Relaxed surfaces of SrBi2Ta2O9 (Cmc21)

Miller indices refer to the conventional cell with roughly a = 25.1 Å, b = 5.5 Å, c = 5.5 Å. A slab's termination, or an adsorbate's site, needn't be the most stable one. Unless it was free, the lattice is the bulk crystal's, which may come from another functional.

A (100) slab with H added as an adsorbate (4 Bi, 1 H, 18 O, 2 Sr and 4 Ta atoms, net moment 1 μB), relaxed in RPBE with the first 22 atoms held:
29
Lattice="5.6505 0 0 0 5.6945 0 0 0 28.377" pbc="T T F"
O 5.301 1.435 6.515
O 0.349 4.282 6.515
Bi 0.909 0.251 7.642
Bi 4.741 3.098 7.642
O 0.824 2.713 9.015
O 4.827 5.56 9.015
O 2.791 1.265 10.756
Ta 1.392 2.798 10.84
O 2.859 4.112 10.756
Ta 4.258 5.646 10.84
O 5.614 1.323 11.287
O 0.037 4.17 11.287
O 1.696 2.701 12.939
Sr 4.231 2.8 12.939
O 3.954 5.548 12.939
Sr 1.419 5.647 12.939
O 5.614 1.323 14.59
O 0.037 4.17 14.59
Ta 1.392 2.798 15.037
Ta 4.258 5.646 15.037
O 2.791 1.265 15.121
O 2.859 4.112 15.121
O 0.919 2.839 16.902
O 4.663 5.416 16.885
Bi 4.783 3.477 17.871
O 0.085 4.295 19.584
Bi 1.11 0.407 19.752
O 4.95 1.614 19.871
H 5.168 2.359 20.466

A (100) slab (4 Bi, 18 O, 2 Sr and 4 Ta atoms), relaxed in RPBE with the first 22 atoms held:
28
Lattice="5.6505 0 0 0 5.6945 0 0 0 28.377" pbc="T T F"
O 5.301 1.435 6.515
O 0.349 4.282 6.515
Bi 0.909 0.251 7.642
Bi 4.741 3.098 7.642
O 0.824 2.713 9.015
O 4.827 5.56 9.015
O 2.791 1.265 10.756
Ta 1.392 2.798 10.84
O 2.859 4.112 10.756
Ta 4.258 5.646 10.84
O 5.614 1.323 11.287
O 0.037 4.17 11.287
O 1.696 2.701 12.939
Sr 4.231 2.8 12.939
O 3.954 5.548 12.939
Sr 1.419 5.647 12.939
O 5.614 1.323 14.59
O 0.037 4.17 14.59
Ta 1.392 2.798 15.037
Ta 4.258 5.646 15.037
O 2.791 1.265 15.121
O 2.859 4.112 15.121
O 0.828 2.712 16.865
O 4.822 5.559 16.861
Bi 4.724 3.089 18.215
Bi 0.891 0.243 18.254
O 5.277 1.437 19.361
O 0.3 4.28 19.37
